Relaxed surfaces of NiPt3 (P-3m1)

Miller indices refer to the conventional cell with roughly a = 5.5 Å, c = 13.3 Å. A slab's termination, or an adsorbate's site, needn't be the most stable one. Unless it was free, the lattice is the bulk crystal's, which may come from another functional.

A (0001) slab (6 Ni and 18 Pt atoms, net moment 10.9 μB), relaxed in r2SCAN with the first 12 atoms held:
24
Lattice="5.4771 0 0 -2.7385 4.7433 0 0 0 25.1959" pbc="T T F"
Pt 0 0 5.892
Pt -1.364 2.375 5.863
Pt 1.364 2.375 5.863
Pt 0 4.737 5.863
Pt 1.359 0.785 8.242
Pt 4.118 0.785 8.242
Pt 2.739 3.174 8.242
Pt 0 3.162 8.312
Ni 0 1.554 10.348
Ni -1.393 3.966 10.348
Ni 1.393 3.966 10.348
Pt 2.739 1.581 10.371
Pt 0 0 12.549
Pt 2.739 0 12.532
Pt -1.369 2.372 12.532
Pt 1.369 2.372 12.532
Ni 1.356 0.783 14.706
Ni 4.121 0.783 14.706
Pt 0 3.162 14.687
Ni 2.739 3.177 14.706
Pt 0 1.559 16.821
Pt 2.739 1.581 16.771
Pt -1.389 3.964 16.821
Pt 1.389 3.964 16.821

A (0001) slab with H2O added as an adsorbate (2 H, 18 Ni, 1 O and 54 Pt atoms, net moment 31.1 μB), relaxed in r2SCAN with the first 36 atoms held:
75
Lattice="0 9.4865 0 -8.2156 4.7433 0 0 0 25.1959" pbc="T T F"
Pt -2.739 1.581 5.932
Pt 0 1.559 5.88
Pt -6.866 3.964 5.88
Pt -4.089 3.964 5.88
Pt -1.389 3.964 5.88
Pt -5.477 6.324 5.932
Pt -2.739 6.302 5.88
Pt 0 6.324 5.932
Pt -6.827 8.707 5.88
Pt -4.127 8.707 5.88
Pt -1.35 8.707 5.88
Pt -5.477 11.045 5.88
Ni -1.355 0.782 7.997
Pt -5.477 3.162 8.013
Ni -2.739 3.179 7.997
Pt 0 3.162 8.013
Ni -6.861 5.525 7.997
Ni -4.093 5.525 7.997
Ni -1.384 5.525 7.997
Ni -5.477 7.922 7.997
Pt -2.739 7.905 8.013
Ni 0 7.922 7.997
Ni -6.832 10.269 7.997
Ni -4.122 10.269 7.997
Pt 0 0 10.167
Pt -4.108 2.372 10.167
Pt -1.369 2.372 10.167
Pt -5.477 4.743 10.167
Pt -2.739 4.743 10.167
Pt 0 4.743 10.167
Pt -6.846 7.115 10.167
Pt -4.108 7.115 10.167
Pt -1.369 7.115 10.167
Pt -5.477 9.487 10.167
Pt -2.739 9.487 10.167
Pt -6.846 11.858 10.167
Pt -2.729 1.576 12.325
Pt -5.484 6.321 12.322
Pt 0 6.333 12.323
Ni -0.001 1.55 12.365
Ni -6.873 3.967 12.365
Ni -4.086 3.962 12.356
Ni -1.389 3.965 12.356
Ni -2.739 6.302 12.356
Ni -6.827 8.707 12.356
Ni -4.128 8.708 12.356
Ni -1.343 8.712 12.366
Ni -5.474 11.044 12.357
Pt -5.477 3.162 14.394
Pt -0.001 3.163 14.395
Pt -2.739 7.906 14.395
Pt -1.355 0.783 14.482
Pt -2.74 3.172 14.454
Pt -6.856 5.529 14.474
Pt -4.099 5.53 14.451
Pt -1.379 5.528 14.452
Pt -5.476 7.917 14.451
Pt 0 7.918 14.476
Pt -6.839 10.271 14.451
Pt -4.117 10.273 14.454
Pt -1.376 2.392 16.828
Pt -5.469 4.738 16.828
Pt -2.746 4.747 16.793
Pt -0.006 4.743 16.835
Pt -6.853 7.134 16.83
Pt -4.112 7.12 16.834
Pt -1.389 7.109 16.825
Pt -5.485 9.489 16.794
Pt -2.76 9.482 16.826
Pt -0.012 9.491 16.824
Pt -6.838 11.853 16.832
Pt -4.118 11.863 16.834
O -8.092 4.718 19.213
H -7.392 5.377 19.328
H -7.647 13.352 19.317

A (0001) slab with H2O added as an adsorbate (2 H, 18 Ni, 1 O and 54 Pt atoms, net moment 31.1 μB), relaxed in r2SCAN with the first 36 atoms held:
75
Lattice="0 9.4865 0 -8.2156 4.7433 0 0 0 25.1959" pbc="T T F"
Pt 0 0 5.892
Pt -4.113 2.375 5.863
Pt -1.364 2.375 5.863
Pt -5.477 4.737 5.863
Pt -2.739 4.743 5.892
Pt 0 4.737 5.863
Pt -6.852 7.118 5.863
Pt -4.102 7.118 5.863
Pt -1.375 7.118 5.863
Pt -5.477 9.487 5.892
Pt -2.739 9.48 5.863
Pt -6.841 11.861 5.863
Pt -1.359 0.785 8.242
Pt -2.739 3.174 8.242
Pt -6.857 5.528 8.242
Pt -4.097 5.528 8.242
Pt -1.38 5.528 8.242
Pt -5.477 7.917 8.242
Pt 0 7.917 8.242
Pt -6.836 10.271 8.242
Pt -4.118 10.271 8.242
Pt -5.477 3.162 8.312
Pt 0 3.162 8.312
Pt -2.739 7.905 8.312
Ni 0 1.554 10.348
Ni -6.87 3.966 10.348
Ni -4.084 3.966 10.348
Ni -1.393 3.966 10.348
Ni -2.739 6.297 10.348
Ni -6.823 8.71 10.348
Ni -4.131 8.71 10.348
Ni -1.346 8.71 10.348
Ni -5.477 11.04 10.348
Pt -2.739 1.581 10.371
Pt -5.477 6.324 10.371
Pt 0 6.324 10.371
Pt -1.37 2.361 12.538
Pt -5.476 4.733 12.521
Pt -2.739 4.735 12.546
Pt -0.002 4.733 12.521
Pt -6.845 7.108 12.535
Pt -4.108 7.105 12.534
Pt -1.37 7.105 12.534
Pt -5.478 9.48 12.547
Pt -2.739 9.471 12.523
Pt 0 9.48 12.547
Pt -4.107 11.848 12.538
Pt -6.848 11.851 12.535
Pt -5.479 3.166 14.683
Ni -2.739 3.177 14.695
Ni -6.858 5.526 14.697
Ni -4.078 5.529 14.715
Ni -1.4 5.529 14.715
Pt -8.214 7.91 14.683
Ni -5.475 7.921 14.697
Pt -2.738 7.89 14.694
Ni -0.002 7.921 14.697
Ni -6.835 10.269 14.697
Ni -4.118 10.266 14.7
Ni -1.36 10.267 14.699
Pt -2.738 1.594 16.773
Pt -6.864 3.98 16.824
Pt -4.091 3.969 16.822
Pt -1.386 3.969 16.822
Pt -8.214 6.319 16.832
Pt -5.486 6.339 16.769
Pt -6.829 8.723 16.824
Pt -4.135 8.732 16.817
Pt -1.342 8.732 16.817
Pt -8.206 11.082 16.769
Pt -5.479 11.063 16.832
Pt -2.739 6.335 16.869
H -3.471 5.535 19.447
O -2.735 6.154 19.358
H -1.946 5.603 19.451

A (0001) slab with H2O added as an adsorbate (2 H, 18 Ni, 1 O and 54 Pt atoms, net moment 31.1 μB), relaxed in r2SCAN with the first 36 atoms held:
75
Lattice="0 9.4865 0 -8.2156 4.7433 0 0 0 25.1959" pbc="T T F"
Pt 0 0 5.892
Pt -4.113 2.375 5.863
Pt -1.364 2.375 5.863
Pt -5.477 4.737 5.863
Pt -2.739 4.743 5.892
Pt 0 4.737 5.863
Pt -6.852 7.118 5.863
Pt -4.102 7.118 5.863
Pt -1.375 7.118 5.863
Pt -5.477 9.487 5.892
Pt -2.739 9.48 5.863
Pt -6.841 11.861 5.863
Pt -1.359 0.785 8.242
Pt -2.739 3.174 8.242
Pt -6.857 5.528 8.242
Pt -4.097 5.528 8.242
Pt -1.38 5.528 8.242
Pt -5.477 7.917 8.242
Pt 0 7.917 8.242
Pt -6.836 10.271 8.242
Pt -4.118 10.271 8.242
Pt -5.477 3.162 8.312
Pt 0 3.162 8.312
Pt -2.739 7.905 8.312
Ni 0 1.554 10.348
Ni -6.87 3.966 10.348
Ni -4.084 3.966 10.348
Ni -1.393 3.966 10.348
Ni -2.739 6.297 10.348
Ni -6.823 8.71 10.348
Ni -4.131 8.71 10.348
Ni -1.346 8.71 10.348
Ni -5.477 11.04 10.348
Pt -2.739 1.581 10.371
Pt -5.477 6.324 10.371
Pt 0 6.324 10.371
Pt -0.006 0.003 12.547
Pt -4.115 2.377 12.521
Pt -1.378 2.376 12.534
Pt -5.484 4.749 12.537
Pt -2.745 4.747 12.544
Pt -0.008 4.749 12.535
Pt -6.86 7.123 12.522
Pt -4.117 7.118 12.537
Pt -1.378 7.118 12.521
Pt -5.483 9.49 12.547
Pt -2.744 9.489 12.535
Pt -6.852 11.862 12.535
Ni -1.357 0.785 14.696
Ni -2.727 3.192 14.715
Pt -0.009 3.167 14.692
Ni -6.858 5.53 14.696
Ni -4.094 5.525 14.699
Ni -1.39 5.508 14.715
Ni -5.48 7.916 14.696
Pt -2.735 7.904 14.684
Ni -0.002 7.92 14.696
Ni -6.836 10.268 14.697
Ni -4.123 10.27 14.696
Pt -5.474 12.645 14.684
Pt -4.086 3.959 16.822
Pt -8.2 6.283 16.82
Pt -5.469 6.319 16.773
Pt -2.734 6.301 16.822
Pt -6.804 8.702 16.821
Pt -4.115 8.7 16.831
Pt -1.339 8.7 16.823
Pt -5.466 11.038 16.823
Pt -8.201 11.069 16.768
Pt -2.734 11.053 16.768
Pt -6.854 13.442 16.831
Pt -1.369 3.952 16.863
O -1.303 3.905 19.367
H -1.25 2.947 19.48
H -0.394 4.211 19.474

A (0001) slab with NH3 added as an adsorbate (3 H, 1 N, 18 Ni and 54 Pt atoms, net moment 31.1 μB), relaxed in r2SCAN with the first 36 atoms held:
76
Lattice="0 9.4865 0 -8.2156 4.7433 0 0 0 25.1959" pbc="T T F"
Pt -2.739 1.581 5.932
Pt 0 1.559 5.88
Pt -6.866 3.964 5.88
Pt -4.089 3.964 5.88
Pt -1.389 3.964 5.88
Pt -5.477 6.324 5.932
Pt -2.739 6.302 5.88
Pt 0 6.324 5.932
Pt -6.827 8.707 5.88
Pt -4.127 8.707 5.88
Pt -1.35 8.707 5.88
Pt -5.477 11.045 5.88
Ni -1.355 0.782 7.997
Pt -5.477 3.162 8.013
Ni -2.739 3.179 7.997
Pt 0 3.162 8.013
Ni -6.861 5.525 7.997
Ni -4.093 5.525 7.997
Ni -1.384 5.525 7.997
Ni -5.477 7.922 7.997
Pt -2.739 7.905 8.013
Ni 0 7.922 7.997
Ni -6.832 10.269 7.997
Ni -4.122 10.269 7.997
Pt 0 0 10.167
Pt -4.108 2.372 10.167
Pt -1.369 2.372 10.167
Pt -5.477 4.743 10.167
Pt -2.739 4.743 10.167
Pt 0 4.743 10.167
Pt -6.846 7.115 10.167
Pt -4.108 7.115 10.167
Pt -1.369 7.115 10.167
Pt -5.477 9.487 10.167
Pt -2.739 9.487 10.167
Pt -6.846 11.858 10.167
Pt -2.735 1.588 12.316
Ni -8.209 6.302 12.346
Pt -5.477 6.31 12.337
Ni -2.746 6.302 12.346
Pt -0.004 6.331 12.315
Ni -5.477 11.05 12.349
Ni -6.86 3.969 12.375
Ni -4.095 3.969 12.376
Ni -1.395 3.967 12.353
Ni -6.821 8.708 12.352
Ni -4.133 8.708 12.352
Ni -1.344 8.711 12.353
Pt -1.354 0.79 14.443
Pt -1.385 5.533 14.442
Pt -8.214 7.908 14.38
Pt -2.741 7.908 14.38
Pt -6.837 10.276 14.443
Pt -4.118 10.276 14.443
Pt -5.477 12.642 14.433
Pt -2.736 3.176 14.459
Pt -6.85 5.534 14.509
Pt -4.105 5.533 14.512
Pt -5.477 7.923 14.462
Pt -0.003 7.92 14.459
Pt -0.027 0.015 16.802
Pt -4.096 2.368 16.829
Pt -1.362 2.391 16.841
Pt -2.709 4.758 16.802
Pt -0.001 4.758 16.826
Pt -1.375 7.135 16.84
Pt -6.865 7.163 16.837
Pt -4.087 7.164 16.836
Pt -5.477 9.508 16.803
Pt -2.737 9.501 16.825
Pt -6.857 11.856 16.829
Pt -5.475 4.772 16.884
N -5.479 4.72 18.965
H -5.597 3.761 19.276
H -4.597 5.09 19.304
H -6.247 5.292 19.302
